Relaxed surfaces of Co4Ga3Sn (R-3m)

Miller indices refer to the conventional cell with roughly a = 4.2 Å, c = 20.7 Å. A slab's termination, or an adsorbate's site, needn't be the most stable one. Unless it was free, the lattice is the bulk crystal's, which may come from another functional.

A (11-20) slab (40 Co, 30 Ga and 10 Sn atoms), relaxed in RPBE:
80
Lattice="7.244 0 0 -2.4147 14.0575 0 0 0 22.6447" pbc="T T F"
Sn 4.829 3.514 6.757
Sn 0 10.543 6.757
Ga 0 0 7.027
Ga 2.388 1.678 6.998
Ga 0.027 5.351 6.998
Ga 2.415 7.029 7.027
Ga 4.802 8.707 6.998
Ga 2.442 12.379 6.998
Co -0.025 2.495 7.235
Co 2.44 4.534 7.235
Co 2.389 9.523 7.235
Co 4.855 11.563 7.235
Co 4.814 0.841 7.289
Co 4.845 6.188 7.289
Co -0.015 7.87 7.289
Co 0.015 13.217 7.289
Ga 3.622 0 9.249
Ga 6.029 1.699 9.218
Co 3.641 2.569 9.247
Sn 1.207 3.514 9.202
Co 6.018 4.46 9.247
Ga 3.63 5.33 9.218
Ga -1.207 7.029 9.249
Ga 1.199 8.727 9.218
Co -1.188 9.598 9.247
Sn 3.622 10.543 9.202
Co 1.188 11.488 9.247
Ga -1.199 12.359 9.218
Co 1.204 0.838 9.312
Co 1.21 6.191 9.312
Co 3.619 7.867 9.312
Co 3.625 13.219 9.312
Ga 0 0 11.322
Co 4.838 0.844 11.322
Ga 2.435 1.688 11.322
Co 0.005 2.541 11.322
Sn 4.829 3.514 11.322
Co 2.41 4.488 11.322
Ga -0.02 5.34 11.322
Co 4.821 6.185 11.322
Ga 2.415 7.029 11.322
Co 0.008 7.873 11.322
Ga 4.85 8.717 11.322
Co 2.42 9.569 11.322
Sn 0 10.543 11.322
Co 4.824 11.517 11.322
Ga 2.394 12.369 11.322
Co -0.008 13.214 11.322
Co 1.204 0.838 13.333
Co 1.21 6.191 13.333
Co 3.619 7.867 13.333
Co 3.625 13.219 13.333
Ga 3.622 0 13.396
Ga 6.029 1.699 13.427
Co 3.641 2.569 13.398
Sn 1.207 3.514 13.443
Co 6.018 4.46 13.398
Ga 3.63 5.33 13.427
Ga -1.207 7.029 13.396
Ga 1.199 8.727 13.427
Co -1.188 9.598 13.398
Sn 3.622 10.543 13.443
Co 1.188 11.488 13.398
Ga -1.199 12.359 13.427
Co 4.814 0.841 15.356
Co -0.025 2.495 15.41
Co 2.44 4.534 15.41
Co 4.845 6.188 15.356
Co -0.015 7.87 15.356
Co 2.389 9.523 15.41
Co 4.855 11.563 15.41
Co 0.015 13.217 15.356
Ga 0 0 15.617
Ga 2.388 1.678 15.647
Ga 0.027 5.351 15.647
Ga 2.415 7.029 15.617
Ga 4.802 8.707 15.647
Ga 2.442 12.379 15.647
Sn 4.829 3.514 15.888
Sn 0 10.543 15.888

A (11-20) slab with C added as an adsorbate (1 C, 40 Co, 30 Ga and 10 Sn atoms, net moment 2.1 μB), relaxed in RPBE with the first 48 atoms held:
81
Lattice="7.244 0 0 -2.4147 14.0575 0 0 0 22.6447" pbc="T T F"
Sn 4.829 3.514 5.507
Sn 0 10.543 5.507
Ga 2.388 1.678 5.748
Ga 0.027 5.351 5.748
Ga 4.802 8.707 5.748
Ga 2.442 12.379 5.748
Ga 0 0 5.777
Ga 2.415 7.029 5.777
Co 4.814 0.841 6.039
Co -0.025 2.495 5.985
Co 2.44 4.534 5.985
Co 4.845 6.188 6.039
Co -0.015 7.87 6.039
Co 2.389 9.523 5.985
Co 4.855 11.563 5.985
Co 0.015 13.217 6.039
Ga 3.622 0 7.999
Ga 6.029 1.699 7.968
Co 3.641 2.569 7.997
Sn 1.207 3.514 7.952
Co 6.018 4.46 7.997
Ga 3.63 5.33 7.968
Ga -1.207 7.029 7.999
Ga 1.199 8.727 7.968
Co -1.188 9.598 7.997
Sn 3.622 10.543 7.952
Co 1.188 11.488 7.997
Ga -1.199 12.359 7.968
Co 1.204 0.838 8.062
Co 1.21 6.191 8.062
Co 3.619 7.867 8.062
Co 3.625 13.219 8.062
Ga 0 0 10.072
Co 4.838 0.844 10.072
Ga 2.435 1.688 10.072
Co 0.005 2.541 10.072
Sn 4.829 3.514 10.072
Co 2.41 4.488 10.072
Ga -0.02 5.34 10.072
Co 4.821 6.185 10.072
Ga 2.415 7.029 10.072
Co 0.008 7.873 10.072
Ga 4.85 8.717 10.072
Co 2.42 9.569 10.072
Sn 0 10.543 10.072
Co 4.824 11.517 10.072
Ga 2.394 12.369 10.072
Co -0.008 13.214 10.072
Co 1.19 0.849 12.104
Co 1.225 6.179 12.105
Ga -1.194 7.049 12.141
Co 3.627 7.868 12.078
Co -1.183 9.606 12.148
Co 1.184 11.48 12.148
Co 3.618 13.218 12.078
Ga 1.195 14.036 12.141
Ga 6.008 1.687 12.167
Co 3.626 2.595 12.177
Sn 1.208 3.514 12.22
Co 6.034 4.432 12.177
Ga 3.651 5.342 12.167
Ga 1.22 8.741 12.175
Sn 3.622 10.543 12.158
Ga -1.22 12.344 12.174
Co 4.807 0.814 14.098
Co 4.853 6.213 14.098
Co 0.005 7.972 14.11
Co -0.004 13.113 14.11
Co 2.404 9.624 14.167
Co 4.84 11.461 14.167
Co -0.044 2.348 14.257
Co 2.461 4.68 14.256
Ga 2.414 1.498 14.368
Ga 0.001 5.529 14.37
Ga 2.449 7.16 14.401
Ga 4.816 8.751 14.391
Ga 2.429 12.334 14.392
Ga 4.795 13.925 14.401
Sn 4.83 3.514 14.635
C 1.211 3.512 14.716
Sn 0 10.542 14.696

A (11-20) slab with C added as an adsorbate (1 C, 40 Co, 30 Ga and 10 Sn atoms, net moment 0.7 μB), relaxed in RPBE with the first 48 atoms held:
81
Lattice="7.244 0 0 -2.4147 14.0575 0 0 0 22.6447" pbc="T T F"
Sn 4.829 3.514 5.507
Sn 0 10.543 5.507
Ga 2.388 1.678 5.748
Ga 0.027 5.351 5.748
Ga 4.802 8.707 5.748
Ga 2.442 12.379 5.748
Ga 0 0 5.777
Ga 2.415 7.029 5.777
Co 4.814 0.841 6.039
Co -0.025 2.495 5.985
Co 2.44 4.534 5.985
Co 4.845 6.188 6.039
Co -0.015 7.87 6.039
Co 2.389 9.523 5.985
Co 4.855 11.563 5.985
Co 0.015 13.217 6.039
Ga 3.622 0 7.999
Ga 6.029 1.699 7.968
Co 3.641 2.569 7.997
Sn 1.207 3.514 7.952
Co 6.018 4.46 7.997
Ga 3.63 5.33 7.968
Ga -1.207 7.029 7.999
Ga 1.199 8.727 7.968
Co -1.188 9.598 7.997
Sn 3.622 10.543 7.952
Co 1.188 11.488 7.997
Ga -1.199 12.359 7.968
Co 1.204 0.838 8.062
Co 1.21 6.191 8.062
Co 3.619 7.867 8.062
Co 3.625 13.219 8.062
Ga 0 0 10.072
Co 4.838 0.844 10.072
Ga 2.435 1.688 10.072
Co 0.005 2.541 10.072
Sn 4.829 3.514 10.072
Co 2.41 4.488 10.072
Ga -0.02 5.34 10.072
Co 4.821 6.185 10.072
Ga 2.415 7.029 10.072
Co 0.008 7.873 10.072
Ga 4.85 8.717 10.072
Co 2.42 9.569 10.072
Sn 0 10.543 10.072
Co 4.824 11.517 10.072
Ga 2.394 12.369 10.072
Co -0.008 13.214 10.072
Ga 3.621 0.002 12.14
Co 1.2 0.837 12.083
Co 3.632 2.578 12.144
Co 1.173 6.213 12.111
Co 3.653 7.837 12.117
Ga 1.254 8.755 12.146
Co 3.629 13.216 12.082
Ga 6.016 1.694 12.181
Sn 1.18 3.498 12.16
Co 5.977 4.477 12.191
Ga 3.573 5.303 12.153
Ga -1.208 7.029 12.218
Co -1.156 9.579 12.179
Sn 3.644 10.554 12.161
Co 1.19 11.487 12.153
Ga -1.189 12.364 12.187
Co 4.807 0.812 14.112
Co 0.024 13.246 14.124
Co -0.053 2.515 14.161
Co 2.392 4.458 14.155
Co 4.671 5.998 14.213
Co 0.149 8.053 14.194
Co 2.432 9.595 14.151
Co 4.878 11.536 14.172
Ga 0 0.002 14.344
Ga 2.358 1.7 14.382
Ga 0.052 5.19 14.388
Ga 2.41 7.029 14.402
Ga 4.772 8.863 14.39
Ga 2.468 12.36 14.385
C 6.034 7.025 14.627
Sn 4.768 3.405 14.703
Sn 0.063 10.646 14.698

A (11-20) slab with C added as an adsorbate (1 C, 40 Co, 30 Ga and 10 Sn atoms, net moment 0.8 μB), relaxed in RPBE with the first 48 atoms held:
81
Lattice="7.244 0 0 -2.4147 14.0575 0 0 0 22.6447" pbc="T T F"
Sn 4.829 3.514 5.507
Sn 0 10.543 5.507
Ga 2.388 1.678 5.748
Ga 0.027 5.351 5.748
Ga 4.802 8.707 5.748
Ga 2.442 12.379 5.748
Ga 0 0 5.777
Ga 2.415 7.029 5.777
Co 4.814 0.841 6.039
Co -0.025 2.495 5.985
Co 2.44 4.534 5.985
Co 4.845 6.188 6.039
Co -0.015 7.87 6.039
Co 2.389 9.523 5.985
Co 4.855 11.563 5.985
Co 0.015 13.217 6.039
Ga 3.622 0 7.999
Ga 6.029 1.699 7.968
Co 3.641 2.569 7.997
Sn 1.207 3.514 7.952
Co 6.018 4.46 7.997
Ga 3.63 5.33 7.968
Ga -1.207 7.029 7.999
Ga 1.199 8.727 7.968
Co -1.188 9.598 7.997
Sn 3.622 10.543 7.952
Co 1.188 11.488 7.997
Ga -1.199 12.359 7.968
Co 1.204 0.838 8.062
Co 1.21 6.191 8.062
Co 3.619 7.867 8.062
Co 3.625 13.219 8.062
Ga 0 0 10.072
Co 4.838 0.844 10.072
Ga 2.435 1.688 10.072
Co 0.005 2.541 10.072
Sn 4.829 3.514 10.072
Co 2.41 4.488 10.072
Ga -0.02 5.34 10.072
Co 4.821 6.185 10.072
Ga 2.415 7.029 10.072
Co 0.008 7.873 10.072
Ga 4.85 8.717 10.072
Co 2.42 9.569 10.072
Sn 0 10.543 10.072
Co 4.824 11.517 10.072
Ga 2.394 12.369 10.072
Co -0.008 13.214 10.072
Co 1.197 0.838 12.08
Co 1.232 6.176 12.11
Ga -1.168 7.062 12.114
Co 3.632 7.848 12.104
Co -1.181 9.606 12.143
Co 3.62 13.204 12.076
Ga 1.186 14.056 12.136
Ga 6.006 1.673 12.175
Co 3.628 2.617 12.185
Sn 1.161 3.509 12.162
Co 5.969 4.513 12.204
Ga 1.217 8.758 12.168
Sn 3.631 10.543 12.16
Co 1.179 11.487 12.153
Ga -1.208 12.355 12.183
Ga 3.611 5.318 12.268
Co 4.794 0.722 14.096
Co -0.013 2.461 14.143
Co 0.004 7.921 14.095
Co 0.012 13.189 14.125
Co 4.943 6.419 14.181
Co 2.414 9.646 14.16
Co 4.855 11.509 14.174
Co 2.263 4.272 14.33
Ga 2.358 7.173 14.338
Ga 4.82 14.02 14.34
Ga 2.351 1.617 14.43
Ga 2.441 12.305 14.405
Ga -0.003 5.368 14.452
Ga 4.821 8.879 14.457
Sn 4.85 3.316 14.661
C 3.6 5.384 14.655
Sn 0.018 10.554 14.651

A (11-20) slab with C added as an adsorbate (1 C, 40 Co, 30 Ga and 10 Sn atoms, net moment 2.1 μB), relaxed in RPBE with the first 48 atoms held:
81
Lattice="7.244 0 0 -2.4147 14.0575 0 0 0 22.6447" pbc="T T F"
Sn 4.829 3.514 5.507
Sn 0 10.543 5.507
Ga 2.388 1.678 5.748
Ga 0.027 5.351 5.748
Ga 4.802 8.707 5.748
Ga 2.442 12.379 5.748
Ga 0 0 5.777
Ga 2.415 7.029 5.777
Co 4.814 0.841 6.039
Co -0.025 2.495 5.985
Co 2.44 4.534 5.985
Co 4.845 6.188 6.039
Co -0.015 7.87 6.039
Co 2.389 9.523 5.985
Co 4.855 11.563 5.985
Co 0.015 13.217 6.039
Ga 3.622 0 7.999
Ga 6.029 1.699 7.968
Co 3.641 2.569 7.997
Sn 1.207 3.514 7.952
Co 6.018 4.46 7.997
Ga 3.63 5.33 7.968
Ga -1.207 7.029 7.999
Ga 1.199 8.727 7.968
Co -1.188 9.598 7.997
Sn 3.622 10.543 7.952
Co 1.188 11.488 7.997
Ga -1.199 12.359 7.968
Co 1.204 0.838 8.062
Co 1.21 6.191 8.062
Co 3.619 7.867 8.062
Co 3.625 13.219 8.062
Ga 0 0 10.072
Co 4.838 0.844 10.072
Ga 2.435 1.688 10.072
Co 0.005 2.541 10.072
Sn 4.829 3.514 10.072
Co 2.41 4.488 10.072
Ga -0.02 5.34 10.072
Co 4.821 6.185 10.072
Ga 2.415 7.029 10.072
Co 0.008 7.873 10.072
Ga 4.85 8.717 10.072
Co 2.42 9.569 10.072
Sn 0 10.543 10.072
Co 4.824 11.517 10.072
Ga 2.394 12.369 10.072
Co -0.008 13.214 10.072
Ga -1.096 6.856 12.001
Ga 3.594 0.051 12.138
Co 1.185 0.894 12.079
Co 3.635 2.613 12.146
Co 1.273 6.207 12.078
Ga 1.189 8.727 12.133
Co 3.584 13.263 12.094
Ga 6.024 1.735 12.182
Sn 1.217 3.55 12.188
Co 5.989 4.403 12.177
Ga 3.645 5.353 12.188
Co 3.747 7.946 12.218
Sn 3.548 10.603 12.245
Co 1.088 11.517 12.179
Ga -1.255 12.418 12.201
Co -1.298 9.512 12.33
C 5.327 8.101 13.541
Co -0.105 7.858 14.048
Co 4.754 0.974 14.108
Co 4.862 6.364 14.079
Co -0.068 13.4 14.098
Co -0.06 2.654 14.164
Co 2.436 4.628 14.18
Co 2.032 9.659 14.154
Co 4.698 11.782 14.209
Ga 7.185 0.18 14.377
Ga 2.35 1.822 14.421
Ga 0.013 5.35 14.437
Ga 2.369 7.14 14.359
Ga 2.296 12.538 14.357
Sn 4.8 3.609 14.685
Sn -0.189 10.779 14.711
Ga 4.298 9.362 14.961

A (11-20) slab with C added as an adsorbate (1 C, 40 Co, 30 Ga and 10 Sn atoms, net moment 1.3 μB), relaxed in RPBE with the first 48 atoms held:
81
Lattice="7.244 0 0 -2.4147 14.0575 0 0 0 22.6447" pbc="T T F"
Sn 4.829 3.514 5.507
Sn 0 10.543 5.507
Ga 2.388 1.678 5.748
Ga 0.027 5.351 5.748
Ga 4.802 8.707 5.748
Ga 2.442 12.379 5.748
Ga 0 0 5.777
Ga 2.415 7.029 5.777
Co 4.814 0.841 6.039
Co -0.025 2.495 5.985
Co 2.44 4.534 5.985
Co 4.845 6.188 6.039
Co -0.015 7.87 6.039
Co 2.389 9.523 5.985
Co 4.855 11.563 5.985
Co 0.015 13.217 6.039
Ga 3.622 0 7.999
Ga 6.029 1.699 7.968
Co 3.641 2.569 7.997
Sn 1.207 3.514 7.952
Co 6.018 4.46 7.997
Ga 3.63 5.33 7.968
Ga -1.207 7.029 7.999
Ga 1.199 8.727 7.968
Co -1.188 9.598 7.997
Sn 3.622 10.543 7.952
Co 1.188 11.488 7.997
Ga -1.199 12.359 7.968
Co 1.204 0.838 8.062
Co 1.21 6.191 8.062
Co 3.619 7.867 8.062
Co 3.625 13.219 8.062
Ga 0 0 10.072
Co 4.838 0.844 10.072
Ga 2.435 1.688 10.072
Co 0.005 2.541 10.072
Sn 4.829 3.514 10.072
Co 2.41 4.488 10.072
Ga -0.02 5.34 10.072
Co 4.821 6.185 10.072
Ga 2.415 7.029 10.072
Co 0.008 7.873 10.072
Ga 4.85 8.717 10.072
Co 2.42 9.569 10.072
Sn 0 10.543 10.072
Co 4.824 11.517 10.072
Ga 2.394 12.369 10.072
Co -0.008 13.214 10.072
Ga 6.015 1.676 12.146
Co 3.661 2.599 12.139
Co 6.067 4.47 12.141
Co 1.233 6.187 12.083
Ga -1.184 7.049 12.144
Co 3.629 7.862 12.078
Co -1.197 9.614 12.148
Co 3.591 13.183 12.073
Ga 3.618 0.015 12.154
Co 1.205 0.796 12.162
Ga 3.672 5.34 12.161
Ga 1.201 8.728 12.164
Sn 3.582 10.523 12.151
Co 1.134 11.511 12.175
Ga -1.269 12.294 12.187
Sn 1.215 3.508 12.269
C 1.261 0.727 14.134
Co 4.828 0.856 14.103
Co 4.898 6.208 14.108
Co 0.009 7.951 14.109
Co 2.363 9.568 14.15
Co -0.157 13.275 14.08
Co 0.042 2.071 14.18
Co 2.563 4.603 14.155
Co 4.795 11.341 14.192
Ga 2.292 12.274 14.342
Ga 0.132 5.516 14.371
Ga 2.47 7.093 14.372
Ga 4.792 8.707 14.395
Ga 2.719 2.113 14.587
Sn 5.074 3.605 14.658
Sn -0.024 10.534 14.688
Ga 4.44 13.665 14.706

A (11-20) slab with CH3 added as an adsorbate (1 C, 40 Co, 30 Ga, 3 H and 10 Sn atoms, net moment 0.5 μB), relaxed in RPBE with the first 48 atoms held:
84
Lattice="7.244 0 0 -2.4147 14.0575 0 0 0 22.6447" pbc="T T F"
Sn 4.829 3.514 5.507
Sn 0 10.543 5.507
Ga 2.388 1.678 5.748
Ga 0.027 5.351 5.748
Ga 4.802 8.707 5.748
Ga 2.442 12.379 5.748
Ga 0 0 5.777
Ga 2.415 7.029 5.777
Co 4.814 0.841 6.039
Co -0.025 2.495 5.985
Co 2.44 4.534 5.985
Co 4.845 6.188 6.039
Co -0.015 7.87 6.039
Co 2.389 9.523 5.985
Co 4.855 11.563 5.985
Co 0.015 13.217 6.039
Ga 3.622 0 7.999
Ga 6.029 1.699 7.968
Co 3.641 2.569 7.997
Sn 1.207 3.514 7.952
Co 6.018 4.46 7.997
Ga 3.63 5.33 7.968
Ga -1.207 7.029 7.999
Ga 1.199 8.727 7.968
Co -1.188 9.598 7.997
Sn 3.622 10.543 7.952
Co 1.188 11.488 7.997
Ga -1.199 12.359 7.968
Co 1.204 0.838 8.062
Co 1.21 6.191 8.062
Co 3.619 7.867 8.062
Co 3.625 13.219 8.062
Ga 0 0 10.072
Co 4.838 0.844 10.072
Ga 2.435 1.688 10.072
Co 0.005 2.541 10.072
Sn 4.829 3.514 10.072
Co 2.41 4.488 10.072
Ga -0.02 5.34 10.072
Co 4.821 6.185 10.072
Ga 2.415 7.029 10.072
Co 0.008 7.873 10.072
Ga 4.85 8.717 10.072
Co 2.42 9.569 10.072
Sn 0 10.543 10.072
Co 4.824 11.517 10.072
Ga 2.394 12.369 10.072
Co -0.008 13.214 10.072
Co 1.191 0.855 12.081
Co 3.644 2.553 12.142
Co 1.202 6.196 12.079
Ga -1.203 7.033 12.149
Co 3.627 7.878 12.076
Co 1.189 11.481 12.139
Co 3.617 13.236 12.082
Ga 1.2 14.043 12.137
Ga 6.04 1.711 12.223
Sn 1.212 3.509 12.241
Co 6.028 4.41 12.16
Ga 3.635 5.347 12.159
Ga 1.21 8.735 12.184
Co -1.179 9.601 12.154
Sn 3.625 10.55 12.178
Ga -1.208 12.353 12.166
Co 4.774 0.833 14.121
Co 2.444 4.635 14.15
Co 4.839 6.209 14.1
Co -0.025 7.931 14.133
Co 0.006 13.183 14.094
Co 2.387 9.586 14.17
Co 4.843 11.549 14.157
Ga 2.398 1.63 14.347
Ga 0.016 5.421 14.346
Ga -2.412 14.039 14.311
Co 0.021 2.495 14.377
Ga 2.42 7.094 14.364
Ga 4.796 8.74 14.397
Ga 2.43 12.353 14.386
Sn 4.807 3.543 14.566
Sn -0.014 10.565 14.66
C 0.171 2.418 16.422
H 1.054 1.876 16.784
H 6.523 1.934 16.837
H 0.229 3.45 16.792

A (11-20) slab with CH3 added as an adsorbate (1 C, 40 Co, 30 Ga, 3 H and 10 Sn atoms, net moment 0.2 μB), relaxed in RPBE with the first 48 atoms held:
84
Lattice="7.244 0 0 -2.4147 14.0575 0 0 0 22.6447" pbc="T T F"
Sn 4.829 3.514 5.507
Sn 0 10.543 5.507
Ga 2.388 1.678 5.748
Ga 0.027 5.351 5.748
Ga 4.802 8.707 5.748
Ga 2.442 12.379 5.748
Ga 0 0 5.777
Ga 2.415 7.029 5.777
Co 4.814 0.841 6.039
Co -0.025 2.495 5.985
Co 2.44 4.534 5.985
Co 4.845 6.188 6.039
Co -0.015 7.87 6.039
Co 2.389 9.523 5.985
Co 4.855 11.563 5.985
Co 0.015 13.217 6.039
Ga 3.622 0 7.999
Ga 6.029 1.699 7.968
Co 3.641 2.569 7.997
Sn 1.207 3.514 7.952
Co 6.018 4.46 7.997
Ga 3.63 5.33 7.968
Ga -1.207 7.029 7.999
Ga 1.199 8.727 7.968
Co -1.188 9.598 7.997
Sn 3.622 10.543 7.952
Co 1.188 11.488 7.997
Ga -1.199 12.359 7.968
Co 1.204 0.838 8.062
Co 1.21 6.191 8.062
Co 3.619 7.867 8.062
Co 3.625 13.219 8.062
Ga 0 0 10.072
Co 4.838 0.844 10.072
Ga 2.435 1.688 10.072
Co 0.005 2.541 10.072
Sn 4.829 3.514 10.072
Co 2.41 4.488 10.072
Ga -0.02 5.34 10.072
Co 4.821 6.185 10.072
Ga 2.415 7.029 10.072
Co 0.008 7.873 10.072
Ga 4.85 8.717 10.072
Co 2.42 9.569 10.072
Sn 0 10.543 10.072
Co 4.824 11.517 10.072
Ga 2.394 12.369 10.072
Co -0.008 13.214 10.072
Co 1.209 0.85 12.075
Co 1.204 6.179 12.084
Ga 6.014 7.053 12.144
Co 3.61 7.851 12.087
Co -1.197 9.614 12.137
Co 3.63 13.24 12.089
Ga 1.228 14.04 12.141
Ga 6.074 1.731 12.214
Co 3.659 2.573 12.161
Sn 1.209 3.513 12.194
Co 6.001 4.46 12.15
Ga 3.593 5.307 12.228
Ga 1.201 8.735 12.162
Sn 3.619 10.544 12.194
Co 1.186 11.473 12.152
Ga -1.209 12.356 12.165
Co 4.883 0.855 14.113
Co 4.788 6.198 14.126
Co -0.028 7.959 14.097
Co 0.015 13.148 14.079
Co 2.368 9.526 14.154
Co 4.852 11.574 14.165
Ga 2.481 1.539 14.273
Co 2.244 4.491 14.329
Ga -0.075 5.498 14.271
Ga 0.05 0.039 14.36
Co 0.238 2.658 14.377
Ga 2.369 7.042 14.364
Ga 4.784 8.747 14.382
Ga 2.439 12.363 14.373
Sn 4.845 3.519 14.569
Sn -0.004 10.559 14.679
C 1.148 3.426 16.068
H 1.999 4.187 16.151
H 0.335 3.893 16.64
H 1.539 2.579 16.651

A (11-20) slab with CH3 added as an adsorbate (1 C, 40 Co, 30 Ga, 3 H and 10 Sn atoms, net moment 0.5 μB), relaxed in RPBE with the first 48 atoms held:
84
Lattice="7.244 0 0 -2.4147 14.0575 0 0 0 22.6447" pbc="T T F"
Sn 4.829 3.514 5.507
Sn 0 10.543 5.507
Ga 2.388 1.678 5.748
Ga 0.027 5.351 5.748
Ga 4.802 8.707 5.748
Ga 2.442 12.379 5.748
Ga 0 0 5.777
Ga 2.415 7.029 5.777
Co 4.814 0.841 6.039
Co -0.025 2.495 5.985
Co 2.44 4.534 5.985
Co 4.845 6.188 6.039
Co -0.015 7.87 6.039
Co 2.389 9.523 5.985
Co 4.855 11.563 5.985
Co 0.015 13.217 6.039
Ga 3.622 0 7.999
Ga 6.029 1.699 7.968
Co 3.641 2.569 7.997
Sn 1.207 3.514 7.952
Co 6.018 4.46 7.997
Ga 3.63 5.33 7.968
Ga -1.207 7.029 7.999
Ga 1.199 8.727 7.968
Co -1.188 9.598 7.997
Sn 3.622 10.543 7.952
Co 1.188 11.488 7.997
Ga -1.199 12.359 7.968
Co 1.204 0.838 8.062
Co 1.21 6.191 8.062
Co 3.619 7.867 8.062
Co 3.625 13.219 8.062
Ga 0 0 10.072
Co 4.838 0.844 10.072
Ga 2.435 1.688 10.072
Co 0.005 2.541 10.072
Sn 4.829 3.514 10.072
Co 2.41 4.488 10.072
Ga -0.02 5.34 10.072
Co 4.821 6.185 10.072
Ga 2.415 7.029 10.072
Co 0.008 7.873 10.072
Ga 4.85 8.717 10.072
Co 2.42 9.569 10.072
Sn 0 10.543 10.072
Co 4.824 11.517 10.072
Ga 2.394 12.369 10.072
Co -0.008 13.214 10.072
Ga 3.619 0 12.15
Co 1.207 0.84 12.082
Co 6.022 4.469 12.14
Co 1.216 6.187 12.096
Co 3.618 7.871 12.086
Co 3.616 13.226 12.082
Ga 6.038 1.697 12.186
Co 3.671 2.573 12.163
Sn 1.241 3.499 12.164
Ga 3.67 5.363 12.228
Ga -1.203 7.032 12.166
Ga 1.172 8.702 12.227
Co -1.183 9.586 12.157
Sn 3.597 10.563 12.163
Co 1.163 11.483 12.151
Ga -1.209 12.365 12.176
Co 4.804 0.842 14.138
Co 4.834 11.549 14.146
Co 0.011 13.226 14.113
Co -0.015 2.529 14.154
Co 2.475 4.525 14.163
Co 2.348 9.565 14.164
Ga 0.086 5.209 14.261
Co 5.014 6.319 14.276
Co -0.113 7.821 14.251
Ga 4.729 8.858 14.277
Ga 7.238 0.006 14.35
Ga 2.388 1.691 14.395
Ga 2.427 7.042 14.373
Ga 2.433 12.371 14.386
Sn 4.84 3.522 14.634
Sn -0.021 10.574 14.643
C 5.902 6.897 16.073
H -0.417 7.54 16.179
H 6.154 5.979 16.622
H 5.129 7.437 16.639

A (11-20) slab with C added as an adsorbate (1 C, 40 Co, 30 Ga and 10 Sn atoms, net moment 0.4 μB), relaxed in r2SCAN with the first 48 atoms held:
81
Lattice="7.1342 0 0 -2.3781 13.7156 0 0 0 22.5178" pbc="T T F"
Sn 4.756 3.429 5.584
Sn 0 10.287 5.584
Ga 2.371 1.69 5.816
Ga 0.007 5.168 5.816
Ga 4.749 8.548 5.816
Ga 2.385 12.026 5.816
Ga 0 0 5.893
Co 0.019 2.531 5.886
Co 2.359 4.327 5.886
Ga 2.378 6.858 5.893
Co 2.397 9.388 5.886
Co 4.737 11.185 5.886
Co 4.754 0.762 5.956
Co 4.758 6.096 5.956
Co -0.002 7.62 5.956
Co 0.002 12.954 5.956
Ga 5.94 1.689 7.91
Co 3.582 2.507 7.946
Co 5.93 4.35 7.946
Ga 3.572 5.169 7.91
Ga 1.184 8.547 7.91
Co -1.174 9.365 7.946
Co 1.174 11.208 7.946
Ga -1.184 12.027 7.91
Ga 3.567 0 7.971
Co 1.18 0.802 8.015
Sn 1.189 3.429 7.955
Co 1.198 6.056 8.015
Ga -1.189 6.858 7.971
Co 3.558 7.66 8.015
Sn 3.567 10.287 7.955
Co 3.576 12.914 8.015
Ga 0 0 10.009
Co 4.756 0.819 10.009
Ga 2.402 1.654 10.009
Co -0.011 2.44 10.009
Sn 4.756 3.429 10.009
Co 2.389 4.418 10.009
Ga -0.024 5.204 10.009
Co 4.756 6.039 10.009
Ga 2.378 6.858 10.009
Co 0 7.677 10.009
Ga 4.78 8.512 10.009
Co 2.367 9.297 10.009
Sn 0 10.287 10.009
Co 4.767 11.276 10.009
Ga 2.354 12.062 10.009
Co 0 12.896 10.009
Co 1.186 0.8 12.007
Co 1.191 6.06 12.007
Ga -1.19 6.866 12.04
Ga 1.189 13.709 12.04
Ga 5.959 1.689 12.114
Co 3.596 2.502 12.079
Sn 1.189 3.43 12.052
Co 5.915 4.357 12.078
Ga 3.553 5.171 12.113
Co 3.55 7.665 12.055
Ga 1.152 8.537 12.065
Co -1.189 9.39 12.093
Sn 3.567 10.288 12.09
Co 1.188 11.185 12.093
Ga -1.152 12.038 12.063
Co 3.582 12.911 12.056
Co -0.024 7.7 14.013
Co 0.021 12.878 14.013
Co 4.723 0.843 14.052
Co 0.058 2.566 14.125
Co 2.319 4.298 14.123
Co 4.786 6.016 14.051
Co 2.288 9.16 14.137
Co 4.846 11.423 14.134
Ga 0.027 0.115 14.206
Ga 2.361 1.642 14.222
Ga 0.014 5.22 14.221
Ga 2.349 6.75 14.205
Ga 4.754 8.448 14.223
Ga 2.377 12.128 14.223
Sn 4.755 3.43 14.442
Sn -0.002 10.289 14.545
C 3.568 10.291 14.579
